Relaxed structures from a DFT study of ZrCl4 adsorbed on bare amorphous InGaZnO4

They can include metastable forms and reference structures, such as a clean host or a free molecule. Learned potentials proposed many of the starting structures, and made any amorphous part.

A slab (Cl4Ga12H6In12O51Zn12Zr), relaxed in r2SCAN+rVV10 with the first 49 atoms held:
98
Lattice="10.829 0 0 0.3179 10.7511 0 0 0 32" pbc="T T F"
H 6.159 1.301 5.038
H 9.985 6.903 5
O 6.706 1.677 5.732
H 1.831 8.44 5.737
O 10.09 6.826 5.95
H 6.772 5.285 6.134
O 8.868 9.608 6.05
O 2.513 8.651 6.381
H 3.297 10.146 6.561
Zn 3.717 7.121 6.902
Zn 6.086 3.032 7.03
O 6.423 4.947 6.963
O 2.601 5.678 7.016
In 7.698 0.346 7.124
Zn 0.766 6.134 7.088
Ga 9.493 8.29 7.071
O 3.888 10.652 7.162
O 5.386 7.717 7.442
O 4.489 2.702 8.114
O 0.259 7.92 8.051
O 1.716 3.176 8.243
Zn 1.709 9.127 8.236
Ga 4.83 9.322 8.173
O 7.258 2.042 8.269
In 2.622 1.39 8.402
H 9.552 5.044 8.396
O 10.501 5.272 8.447
O 8.415 7.617 8.45
O 6.345 10.305 8.376
In 3.377 4.463 8.578
In 6.727 6.307 8.645
O 9.246 10.389 8.787
O 0.994 0.127 8.881
O 3.435 8.629 9.243
In 5.629 1.426 9.6
O 8.09 4.944 9.619
O 4.987 5.459 9.582
Ga 10.218 0.599 9.681
O 9.913 2.411 9.734
Zn 8.079 2.971 9.749
In 10.23 7.105 9.838
In 7.68 9.351 9.783
In 0.573 3.853 9.89
O 3.678 0.929 10.12
O 2.184 5.177 10.183
Zn 4.381 7.154 10.381
O 6.287 7.765 10.385
O 6.467 2.804 10.964
Zn 2.419 8.977 10.968
O 6.556 0.069 10.995
O 0.614 8.387 11.024
O 8.846 8.283 11.147
O 10.416 5.481 11.201
O 1.489 2.446 11.323
Zn 5.736 4.575 11.262
O 9.961 0.27 11.529
Ga 8.699 4.927 11.47
Ga 2.915 1.282 11.804
O 3.261 7.339 11.93
Ga 7.16 7.525 12.108
Ga 10.2 9.225 12.117
In 2.438 5.418 12.203
O 7.179 5.674 12.164
O 2.914 10.255 12.285
O 8.999 3.33 12.421
In 6.4 1.207 12.646
In 10.639 2.023 12.556
O 4.309 4.601 12.562
O 4.342 1.726 12.917
O 5.84 8.41 13.228
Zn 3.943 8.541 13.342
O 8.441 7.923 13.514
O 1.416 1.55 13.806
Ga 4.738 3.35 13.835
O 1.34 4.675 13.802
O 6.556 2.926 13.878
O 10.746 9.633 13.865
Zn 1.918 10.449 14.011
O 7.54 10.685 14.147
Ga 8.266 3.398 14.217
Ga 7.085 8.946 14.494
O 8.971 5.096 14.558
Zn 9.061 0.057 14.687
O 9.507 2.008 14.67
O 2.603 8.806 14.697
Ga 10.809 5.135 14.918
Zn 0.907 8.158 14.907
Ga 8.681 6.903 15.06
In 2.055 2.947 15.184
O 3.918 3.535 15.402
O 10.549 6.876 15.464
O 7.461 7.899 15.942
O 0.314 3.784 16.147
Zr 10.016 2.27 16.849
Cl 7.793 3.324 16.761
Cl 1.521 1.076 16.86
Cl 9.567 10.572 16.967
Cl 10.093 2.596 19.171

A slab (Cl4Ga12H6In12O51Zn12Zr), relaxed in r2SCAN+rVV10 with the first 49 atoms held:
98
Lattice="10.829 0 0 0.3179 10.7511 0 0 0 32" pbc="T T F"
H 6.159 1.301 5.038
H 9.985 6.903 5
O 6.706 1.677 5.732
H 1.831 8.44 5.737
O 10.09 6.826 5.95
H 6.772 5.285 6.134
O 8.868 9.608 6.05
O 2.513 8.651 6.381
H 3.297 10.146 6.561
Zn 3.717 7.121 6.902
Zn 6.086 3.032 7.03
O 6.423 4.947 6.963
O 2.601 5.678 7.016
In 7.698 0.346 7.124
Zn 0.766 6.134 7.088
Ga 9.493 8.29 7.071
O 3.888 10.652 7.162
O 5.386 7.717 7.442
O 4.489 2.702 8.114
O 0.259 7.92 8.051
O 1.716 3.176 8.243
Zn 1.709 9.127 8.236
Ga 4.83 9.322 8.173
O 7.258 2.042 8.269
In 2.622 1.39 8.402
H 9.552 5.044 8.396
O 10.501 5.272 8.447
O 8.415 7.617 8.45
O 6.345 10.305 8.376
In 3.377 4.463 8.578
In 6.727 6.307 8.645
O 9.246 10.389 8.787
O 0.994 0.127 8.881
O 3.435 8.629 9.243
In 5.629 1.426 9.6
O 8.09 4.944 9.619
O 4.987 5.459 9.582
Ga 10.218 0.599 9.681
O 9.913 2.411 9.734
Zn 8.079 2.971 9.749
In 10.23 7.105 9.838
In 7.68 9.351 9.783
In 0.573 3.853 9.89
O 3.678 0.929 10.12
O 2.184 5.177 10.183
Zn 4.381 7.154 10.381
O 6.287 7.765 10.385
O 6.467 2.804 10.964
Zn 2.419 8.977 10.968
O 6.503 0.054 10.986
O 0.589 8.432 10.969
Zn 5.744 4.575 11.214
O 10.44 5.499 11.195
O 8.823 8.283 11.186
Ga 8.727 4.931 11.44
O 9.942 0.3 11.524
O 1.476 2.548 11.56
Ga 2.895 1.319 11.751
O 3.2 7.325 11.875
Ga 7.135 7.47 12.113
Ga 10.204 9.251 12.098
In 2.365 5.406 12.205
O 7.189 5.613 12.155
O 2.583 10.424 12.228
O 9.083 3.35 12.384
O 4.288 4.632 12.471
In 6.281 1.139 12.663
In 10.656 1.914 12.724
O 4.255 1.761 12.941
O 5.719 8.22 13.234
Zn 3.868 8.194 13.492
O 8.31 7.803 13.573
Ga 4.764 3.427 13.758
O 1.313 4.738 13.84
O 6.538 2.857 13.897
O 10.555 9.651 13.868
Ga 8.25 3.374 14.062
Zn 1.927 10.406 14.069
O 7.305 10.534 14.078
O 1.095 1.468 14.428
Ga 6.923 8.803 14.521
O 9.345 1.928 14.608
O 2.459 8.66 14.583
Zn 9.114 10.695 14.685
O 8.829 4.965 14.768
Ga 10.722 5.098 14.956
Ga 8.561 6.819 15.14
In 2.174 3.126 15.242
Zn 0.673 8.338 15.17
O 4.014 3.797 15.315
O 10.419 6.826 15.477
O 0.247 3.645 16.001
O 7.311 7.808 15.994
Zr 10.487 1.754 16.497
Cl 0.757 9.987 16.832
Cl 8.319 0.363 16.871
Cl 2.128 1.814 17.378
Cl 9.81 2.644 18.567
